Relaxed structures from a DFT study of these cases:
- Ge in place of one Al atom in the top plane of the Al/Rh-terminated RhAl(110) surface
- Ge in place of one Al atom 2.2 Å below the Al/Rh-terminated RhAl(110) surface
- Ge in place of one Al atom 4.3 Å below the Al/Rh-terminated RhAl(110) surface

They can include metastable forms, forms that only their symmetry keeps from distorting, and reference structures, such as a clean host or a free molecule. Many lattices were held, and may come from another functional. Learned potentials proposed many of the starting structures, and made any amorphous part.

A slab (35 Al, 1 Ge and 36 Rh atoms), relaxed in rev-vdW-DF2 with the first 24 atoms held:
72
Lattice="8.9631 0 0 -2.9877 8.4505 0 0 0 24.1" pbc="T T F"
Rh 4.482 0 5.5
Al 1.992 0.704 5.5
Rh -0.498 1.408 5.5
Al 5.975 2.113 5.5
Rh 3.486 2.817 5.5
Al 0.996 3.521 5.5
Rh -1.494 4.225 5.5
Al 4.979 4.929 5.5
Rh 2.49 5.634 5.5
Al 0 6.338 5.5
Rh -2.49 7.042 5.5
Al 3.984 7.746 5.5
Al 0 0 7.613
Rh 6.473 0.704 7.613
Al 3.984 1.408 7.613
Rh 1.494 2.113 7.613
Al -0.996 2.817 7.613
Rh 5.477 3.521 7.613
Al 2.988 4.225 7.613
Rh 0.498 4.929 7.613
Al -1.992 5.634 7.613
Rh 4.482 6.338 7.613
Al 1.992 7.042 7.613
Rh -0.498 7.746 7.613
Rh 4.481 0 9.719
Al 1.991 0.704 9.711
Rh -0.498 1.408 9.718
Al 5.977 2.113 9.712
Rh 3.486 2.817 9.719
Al 0.996 3.523 9.713
Rh -1.493 4.226 9.72
Al 4.979 4.931 9.713
Rh 2.49 5.634 9.724
Al 0 6.336 9.713
Rh -2.49 7.041 9.72
Al 3.984 7.745 9.713
Al 8.961 -0.001 11.841
Rh 6.477 0.705 11.814
Al 3.984 1.409 11.837
Rh 1.491 2.112 11.814
Al -0.993 2.818 11.841
Rh 5.482 3.524 11.814
Al 2.99 4.22 11.844
Rh 0.498 4.929 11.825
Al -1.991 5.634 11.844
Rh 4.483 6.338 11.825
Al 1.99 7.047 11.844
Rh -0.502 7.744 11.814
Rh 4.477 0.006 13.893
Rh -0.497 1.409 13.905
Rh 3.492 2.811 13.893
Rh -1.49 4.227 13.906
Rh 2.491 5.634 13.893
Rh 6.471 7.04 13.906
Al 1.99 0.703 13.952
Al 5.978 2.114 13.952
Al 1.003 3.514 13.977
Al 4.981 4.921 13.978
Al 0 6.347 13.978
Al 3.978 7.754 13.976
Rh 6.441 0.729 15.962
Rh 1.528 2.089 15.962
Rh 5.479 3.487 15.964
Rh 0.505 4.93 15.967
Rh 4.476 6.338 15.966
Rh -0.498 7.781 15.964
Al 2.99 4.231 16.13
Al 1.991 7.037 16.13
Al 8.946 0.01 16.16
Al -0.977 2.807 16.16
Al -1.991 5.634 16.154
Ge 3.985 1.409 16.35

A slab (35 Al, 1 Ge and 36 Rh atoms), relaxed in rev-vdW-DF2 with the first 24 atoms held:
72
Lattice="8.9631 0 0 -2.9877 8.4505 0 0 0 24.1" pbc="T T F"
Rh 4.482 0 5.5
Al 1.992 0.704 5.5
Rh -0.498 1.408 5.5
Al 5.975 2.113 5.5
Rh 3.486 2.817 5.5
Al 0.996 3.521 5.5
Rh -1.494 4.225 5.5
Al 4.979 4.929 5.5
Rh 2.49 5.634 5.5
Al 0 6.338 5.5
Rh -2.49 7.042 5.5
Al 3.984 7.746 5.5
Al 0 0 7.613
Rh 6.473 0.704 7.613
Al 3.984 1.408 7.613
Rh 1.494 2.113 7.613
Al -0.996 2.817 7.613
Rh 5.477 3.521 7.613
Al 2.988 4.225 7.613
Rh 0.498 4.929 7.613
Al -1.992 5.634 7.613
Rh 4.482 6.338 7.613
Al 1.992 7.042 7.613
Rh -0.498 7.746 7.613
Rh 4.479 0.001 9.721
Al 1.992 0.703 9.714
Rh -0.497 1.409 9.722
Al 5.975 2.113 9.713
Rh 3.485 2.816 9.722
Al 0.995 3.522 9.714
Rh -1.492 4.224 9.721
Al 4.978 4.928 9.711
Rh 2.488 5.632 9.721
Al 0 6.338 9.711
Rh -2.488 7.044 9.721
Al 3.985 7.748 9.711
Al -0.001 0.001 11.842
Rh 6.475 0.707 11.821
Al 3.985 1.409 11.843
Rh 1.494 2.113 11.818
Al -0.996 2.817 11.843
Rh 5.476 3.519 11.821
Al 2.989 4.225 11.842
Rh 0.494 4.939 11.832
Al 6.949 5.625 11.818
Rh 4.482 6.338 11.82
Al 2.014 7.051 11.818
Rh -0.493 7.737 11.831
Rh 8.463 1.407 13.902
Rh 3.488 2.818 13.902
Rh -1.489 4.236 13.891
Rh 2.476 5.638 13.889
Rh -2.476 7.038 13.889
Rh 1.489 8.44 13.891
Al 1.982 0.736 13.978
Al 5.976 2.113 13.979
Al 1.006 3.49 13.978
Al 4.978 4.933 13.978
Ge 0 6.338 13.984
Al 3.985 7.743 13.978
Rh 0.493 4.94 15.944
Rh -0.492 7.736 15.944
Rh 6.476 0.703 15.966
Rh 1.494 2.113 15.981
Rh 5.475 3.523 15.966
Rh 4.482 6.338 15.965
Al 3.987 1.403 16.166
Al -0.999 2.823 16.166
Al 2.987 4.234 16.17
Al 6.944 5.626 16.237
Al 2.02 7.05 16.237
Al 5.977 8.443 16.17

A slab (35 Al, 1 Ge and 36 Rh atoms), relaxed in rev-vdW-DF2 with the first 24 atoms held:
72
Lattice="8.9631 0 0 -2.9877 8.4505 0 0 0 24.1" pbc="T T F"
Rh 4.482 0 5.5
Al 1.992 0.704 5.5
Rh -0.498 1.408 5.5
Al 5.975 2.113 5.5
Rh 3.486 2.817 5.5
Al 0.996 3.521 5.5
Rh -1.494 4.225 5.5
Al 4.979 4.929 5.5
Rh 2.49 5.634 5.5
Al 0 6.338 5.5
Rh -2.49 7.042 5.5
Al 3.984 7.746 5.5
Al 0 0 7.613
Rh 6.473 0.704 7.613
Al 3.984 1.408 7.613
Rh 1.494 2.113 7.613
Al -0.996 2.817 7.613
Rh 5.477 3.521 7.613
Al 2.988 4.225 7.613
Rh 0.498 4.929 7.613
Al -1.992 5.634 7.613
Rh 4.482 6.338 7.613
Al 1.992 7.042 7.613
Rh -0.498 7.746 7.613
Rh 4.482 0 9.719
Al 1.992 0.704 9.713
Rh 8.464 1.406 9.726
Al 5.976 2.112 9.713
Rh 3.482 2.827 9.738
Al 0.974 3.512 9.69
Rh -1.494 4.225 9.728
Al 5.002 4.938 9.69
Rh 2.493 5.624 9.738
Al -0.001 6.339 9.713
Rh -2.489 7.045 9.726
Al 3.984 7.747 9.713
Al 0 0 11.847
Rh 6.477 0.705 11.823
Al 3.995 1.378 11.847
Rh 1.501 2.125 11.82
Al 7.965 2.817 11.848
Rh 5.464 3.526 11.82
Ge 2.988 4.225 11.849
Rh 0.512 4.925 11.82
Al -1.989 5.634 11.847
Rh 4.475 6.326 11.82
Al 1.981 7.073 11.847
Rh -0.501 7.745 11.823
Rh 4.482 0 13.912
Rh -0.497 1.406 13.901
Rh 3.482 2.827 13.88
Rh -1.494 4.225 13.898
Rh 2.494 5.623 13.88
Rh -2.49 7.044 13.901
Al 1.992 0.705 13.984
Al 5.977 2.113 13.984
Al 0.971 3.511 14.009
Al 5.005 4.94 14.009
Al -0.001 6.338 13.984
Al 3.984 7.746 13.984
Rh 6.475 0.706 15.972
Rh 1.499 2.111 15.975
Rh 5.475 3.516 15.973
Rh 0.501 4.935 15.973
Rh 4.477 6.34 15.975
Rh -0.499 7.745 15.972
Al 0 0.001 16.171
Al 3.984 1.408 16.177
Al -0.996 2.819 16.18
Al 2.988 4.225 16.179
Al -1.991 5.632 16.18
Al 1.992 7.043 16.177
